Relaxed structures: P21/c MoO2(010) on Cmcm ScSi(001)

5 cells of MoO2(010) on 7 of ScSi(001), with [10-1] along [010]; the film is strained by +2.6% and −0.3% in the plane and −1.6% along its normal. The learned potential PET-MAD placed the film on the substrate, for up to three pairs of terminations. DFT then relaxed up to 6 Å on each side of the interface, with the rest of the substrate held and the rest of the film rigid, and the same atoms of each slab alone.

The interface (50 Mo, 100 O, 49 Sc and 49 Si atoms), relaxed in r2SCAN+rVV10:
248
Lattice="0 9.8849 0 -13.951 4.9425 0 0 0 38.4" pbc="T T F"
Si -11.957 5.537 7.061
Si -7.971 5.537 7.061
Si -3.986 5.537 7.061
Si 0.001 5.537 7.061
Si -9.964 10.479 7.061
Si -5.979 10.479 7.061
Si -1.992 10.479 7.061
Sc -9.966 3.578 7.185
Sc -5.98 3.578 7.185
Sc -1.994 3.578 7.185
Sc -11.959 8.52 7.185
Sc -7.973 8.52 7.185
Sc -3.987 8.52 7.185
Sc 0 8.52 7.185
Sc 0.001 1.357 8.938
Sc -9.964 6.299 8.938
Sc -5.978 6.299 8.938
Sc -1.992 6.299 8.938
Sc -11.957 11.242 8.938
Sc -7.971 11.242 8.938
Sc -3.985 11.242 8.938
Si -7.971 4.139 8.971
Si -3.986 4.139 8.971
Si 0.001 4.139 8.971
Si -9.964 9.082 8.971
Si -5.979 9.082 8.971
Si -1.992 9.082 8.971
Si -11.957 14.024 8.971
Si -1.993 0.769 10.803
Sc -9.965 3.531 10.803
Sc -5.979 3.53 10.803
Sc -1.993 3.531 10.803
Si -11.958 5.711 10.803
Si -7.972 5.711 10.803
Si -3.986 5.711 10.803
Si 0 5.711 10.803
Sc -11.958 8.473 10.803
Sc -7.972 8.473 10.803
Sc -3.986 8.473 10.803
Sc 0 8.473 10.803
Si -9.965 10.654 10.803
Si -5.979 10.654 10.803
Sc 0 1.376 12.617
Si -7.972 4.145 12.617
Si -3.986 4.145 12.617
Si 0 4.145 12.617
Sc -9.965 6.319 12.617
Sc -5.979 6.319 12.617
Sc -1.993 6.319 12.617
Si -9.965 9.088 12.617
Si -5.979 9.088 12.617
Si -1.993 9.088 12.617
Sc -11.958 11.261 12.617
Sc -7.972 11.261 12.617
Sc -3.986 11.261 12.617
Si -11.958 14.03 12.617
Si -1.988 0.837 14.434
Sc -9.965 3.575 14.433
Sc -1.989 3.586 14.434
Si -4.009 5.749 14.444
Sc -11.937 8.513 14.447
Sc -5.997 3.561 14.463
Si -11.964 5.732 14.456
Si -7.962 5.729 14.461
Sc -7.992 8.511 14.451
Sc -3.983 8.52 14.459
Si -5.997 10.648 14.499
Si -13.921 10.684 14.451
Si -9.962 10.7 14.473
Sc -13.941 13.462 14.454
Sc -9.973 6.386 16.245
Sc -1.98 6.358 16.199
Si -7.997 4.18 16.318
Si -4.01 4.173 16.289
Sc -13.939 6.365 16.317
Si -13.894 9.104 16.306
Si -6.003 9.06 16.338
Si -9.979 9.182 16.319
Si -1.961 9.204 16.287
Sc -11.942 11.305 16.347
Sc -3.985 11.262 16.323
Si -11.958 14.055 16.317
Sc -5.981 6.323 16.351
Sc -8.004 11.277 16.393
Sc -1.999 3.7 18.119
Si -11.981 5.705 18.094
Si -7.955 5.728 18.126
Si -3.96 5.679 18.122
Si -0.051 5.674 18.091
Si -5.922 10.505 18.122
Si -1.955 0.885 18.186
Sc -9.967 3.846 18.235
Sc -11.842 8.547 18.445
Sc -3.523 8.481 18.42
Sc -0.231 8.502 18.401
Si -10.054 10.945 18.356
Sc -5.885 3.508 18.469
Sc -8.351 8.605 18.516
O -1.843 7.666 19.521
O -10.12 7.852 19.494
O -7.389 2.804 19.582
O -4.605 2.61 19.719
O -10.171 12.427 19.708
O -12.892 12.774 19.673
O -12.96 7.63 19.77
O -7.341 7.603 19.837
O -4.71 7.901 19.78
O -1.789 3.093 19.898
Mo -0.6 1.591 20.535
Mo -8.953 6.439 20.513
Mo -3.393 6.453 20.543
Mo -11.394 6.526 20.558
Mo -0.272 6.532 20.586
Mo -6.163 11.341 20.551
Mo -11.788 11.409 20.561
Mo -8.578 11.483 20.639
Mo -3.033 1.689 20.65
Mo -5.827 6.629 20.715
O -12.9 5.43 21.398
O -7.344 5.423 21.436
O -1.775 5.443 21.421
O -4.54 10.362 21.43
O -10.204 5.215 21.465
O -4.635 5.269 21.538
O -13.03 10.203 21.518
O -7.425 10.155 21.536
O -1.842 10.247 21.497
O -10.126 10.372 21.461
O -3.202 7.789 21.939
O -6.01 2.813 21.958
O -0.425 2.779 22.014
O -8.822 7.742 21.96
O -11.52 7.932 22.016
O -0.38 7.961 21.994
O -11.593 12.667 21.961
O -8.726 12.843 22.031
O -3.172 2.973 22.089
O -5.932 7.876 22.129
Mo -7.218 4.065 22.915
Mo -1.63 4.078 22.93
Mo -10.018 9.005 22.91
Mo -4.402 9.03 22.927
Mo -12.801 13.965 22.891
Mo -10.318 3.922 22.98
Mo -4.749 3.928 23
Mo -13.095 8.862 22.992
Mo -7.548 8.854 23.015
Mo -1.931 8.883 22.979
O -8.816 5 23.888
O -3.225 5.005 23.901
O -11.599 9.942 23.898
O -6.016 9.938 23.902
O -0.425 9.959 23.88
O -11.512 5.159 23.981
O -5.943 5.162 24.001
O -0.346 5.161 23.998
O -8.731 10.095 24.004
O -3.126 10.117 23.995
O -7.336 2.699 24.303
O -1.751 2.712 24.318
O -10.13 7.64 24.305
O -4.532 7.653 24.315
O -12.919 12.583 24.291
O -4.624 2.527 24.402
O -12.983 7.468 24.401
O -7.416 7.462 24.412
O -1.826 7.475 24.384
O -10.198 12.41 24.392
Mo -0.555 1.468 25.301
Mo -8.926 6.41 25.301
Mo -3.345 6.41 25.301
Mo -11.716 11.353 25.301
Mo -6.136 11.352 25.301
Mo -3.034 1.619 25.376
Mo -11.405 6.561 25.376
Mo -5.824 6.561 25.376
Mo -0.244 6.561 25.376
Mo -8.614 11.504 25.376
O -12.918 5.532 26.35
O -7.337 5.532 26.35
O -1.757 5.532 26.35
O -10.127 10.475 26.35
O -4.547 10.475 26.35
O -10.198 5.384 26.437
O -4.618 5.384 26.437
O -12.989 10.327 26.437
O -7.408 10.327 26.437
O -1.828 10.327 26.437
O -6.026 2.891 26.668
O -0.446 2.891 26.668
O -8.816 7.834 26.668
O -3.236 7.834 26.668
O -11.607 12.776 26.668
O -3.152 3.055 26.78
O -11.523 7.997 26.78
O -5.942 7.997 26.78
O -0.362 7.997 26.78
O -8.732 12.94 26.78
Mo -10.329 3.969 27.734
Mo -4.748 3.969 27.734
Mo -7.222 4.085 27.678
Mo -1.642 4.085 27.678
Mo -13.119 8.911 27.734
Mo -7.539 8.911 27.734
Mo -1.958 8.911 27.734
Mo -10.013 9.027 27.678
Mo -4.432 9.027 27.678
Mo -12.803 13.97 27.678
O -8.815 4.981 28.783
O -3.234 4.981 28.783
O -11.605 9.924 28.783
O -6.024 9.924 28.783
O -0.444 9.924 28.783
O -11.521 5.123 28.863
O -5.941 5.123 28.863
O -0.361 5.123 28.863
O -8.731 10.066 28.863
O -3.151 10.066 28.863
O -4.617 2.604 29.238
O -7.326 2.708 29.163
O -1.746 2.708 29.163
O -12.988 7.547 29.238
O -7.407 7.547 29.238
O -1.827 7.546 29.238
O -10.117 7.651 29.163
O -4.536 7.651 29.163
O -10.198 12.489 29.238
O -12.907 12.593 29.163
Mo -0.467 1.438 30.023
Mo -8.837 6.38 30.023
Mo -3.257 6.38 30.023
Mo -11.628 11.323 30.023
Mo -6.047 11.323 30.023
Mo -3.065 1.55 30.113
Mo -11.435 6.493 30.113
Mo -5.855 6.493 30.113
Mo -0.275 6.493 30.113
Mo -8.645 11.435 30.113
O -12.953 5.979 31.197
O -7.373 5.979 31.197
O -1.793 5.979 31.197
O -10.163 10.922 31.197
O -4.583 10.922 31.197
O -1.73 1.439 31.461
O -10.101 6.382 31.461
O -4.52 6.382 31.461
O -12.891 11.324 31.461
O -7.311 11.324 31.461

The strained slab of P21/c MoO2(010) alone (50 Mo and 100 O atoms), relaxed in r2SCAN+rVV10:
150
Lattice="0 9.8849 0 -13.951 4.9425 0 0 0 25.6" pbc="T T F"
O -1.813 1.814 6.788
O -4.546 1.863 6.809
O -12.917 6.805 6.809
O -10.183 6.756 6.788
O -7.337 6.806 6.809
O -4.603 6.757 6.788
O -1.756 6.805 6.809
O -12.973 11.699 6.788
O -10.127 11.748 6.809
O -7.393 11.699 6.788
Mo -0.396 1.462 8.064
Mo -3.164 1.584 8.128
Mo -8.767 6.405 8.064
Mo -3.187 6.405 8.064
Mo -11.535 6.526 8.128
Mo -5.954 6.526 8.128
Mo -0.374 6.526 8.128
Mo -11.557 11.347 8.064
Mo -5.977 11.347 8.064
Mo -8.744 11.468 8.128
O -12.886 5.246 8.802
O -10.207 5.228 8.836
O -7.306 5.246 8.802
O -4.627 5.228 8.836
O -1.725 5.246 8.802
O -12.997 10.171 8.836
O -10.096 10.189 8.802
O -7.417 10.17 8.836
O -4.515 10.189 8.802
O -1.837 10.171 8.836
O -5.972 2.8 9.319
O -0.391 2.8 9.319
O -8.762 7.742 9.319
O -3.182 7.742 9.319
O -11.552 12.685 9.319
O -3.166 2.977 9.388
O -11.536 7.92 9.388
O -5.956 7.92 9.388
O -0.376 7.92 9.388
O -8.746 12.862 9.388
Mo -10.305 3.93 10.445
Mo -4.724 3.93 10.445
Mo -7.176 4.009 10.406
Mo -1.596 4.009 10.406
Mo -13.095 8.872 10.445
Mo -7.514 8.872 10.445
Mo -1.934 8.872 10.445
Mo -9.966 8.952 10.406
Mo -4.386 8.952 10.406
Mo -12.757 13.894 10.406
O -8.786 4.979 11.326
O -3.206 4.979 11.326
O -11.576 9.921 11.326
O -5.996 9.921 11.326
O -0.415 9.921 11.326
O -11.494 5.138 11.443
O -5.913 5.138 11.443
O -0.333 5.138 11.443
O -8.704 10.081 11.443
O -3.123 10.081 11.443
O -7.321 2.649 11.732
O -1.741 2.649 11.732
O -10.111 7.592 11.732
O -4.531 7.592 11.732
O -12.901 12.534 11.732
O -4.611 2.497 11.807
O -12.981 7.44 11.807
O -7.401 7.44 11.807
O -1.821 7.44 11.807
O -10.191 12.382 11.807
Mo -0.54 1.441 12.758
Mo -3.019 1.593 12.833
Mo -8.911 6.384 12.758
Mo -3.331 6.384 12.758
Mo -11.39 6.535 12.833
Mo -5.81 6.535 12.833
Mo -0.229 6.535 12.833
Mo -11.701 11.326 12.758
Mo -6.121 11.326 12.758
Mo -8.6 11.478 12.833
O -12.903 5.506 13.807
O -7.322 5.506 13.807
O -1.742 5.506 13.807
O -10.113 10.448 13.807
O -4.532 10.448 13.807
O -10.184 5.358 13.894
O -4.603 5.358 13.894
O -12.974 10.3 13.894
O -7.394 10.3 13.894
O -1.813 10.3 13.894
O -6.012 2.865 14.126
O -0.431 2.865 14.126
O -8.802 7.807 14.126
O -3.221 7.807 14.126
O -11.592 12.75 14.126
O -3.137 3.028 14.237
O -11.508 7.971 14.237
O -5.928 7.971 14.237
O -0.347 7.971 14.237
O -8.718 12.913 14.237
Mo -7.208 4.059 15.135
Mo -1.627 4.059 15.135
Mo -9.998 9.001 15.135
Mo -4.418 9.001 15.135
Mo -12.788 13.944 15.135
Mo -10.314 3.942 15.191
Mo -4.734 3.942 15.191
Mo -13.104 8.885 15.191
Mo -7.524 8.885 15.191
Mo -1.944 8.885 15.191
O -8.8 4.955 16.241
O -3.22 4.955 16.241
O -11.59 9.898 16.241
O -6.01 9.898 16.241
O -0.429 9.898 16.241
O -11.507 5.097 16.32
O -5.926 5.097 16.32
O -0.346 5.097 16.32
O -8.716 10.04 16.32
O -3.136 10.04 16.32
O -7.312 2.682 16.62
O -1.731 2.682 16.62
O -10.102 7.624 16.62
O -4.521 7.624 16.62
O -12.892 12.567 16.62
O -4.603 2.578 16.695
O -12.973 7.52 16.695
O -7.393 7.52 16.695
O -1.812 7.52 16.695
O -10.183 12.463 16.695
Mo -0.452 1.412 17.48
Mo -8.823 6.354 17.48
Mo -3.242 6.354 17.48
Mo -11.613 11.297 17.48
Mo -6.032 11.297 17.48
Mo -3.05 1.524 17.57
Mo -11.421 6.467 17.57
Mo -5.84 6.467 17.57
Mo -0.26 6.467 17.57
Mo -8.631 11.409 17.57
O -12.939 5.953 18.655
O -7.358 5.953 18.655
O -1.778 5.953 18.655
O -10.149 10.895 18.655
O -4.568 10.895 18.655
O -1.716 1.413 18.918
O -10.086 6.356 18.918
O -4.506 6.356 18.918
O -12.876 11.298 18.918
O -7.296 11.298 18.918
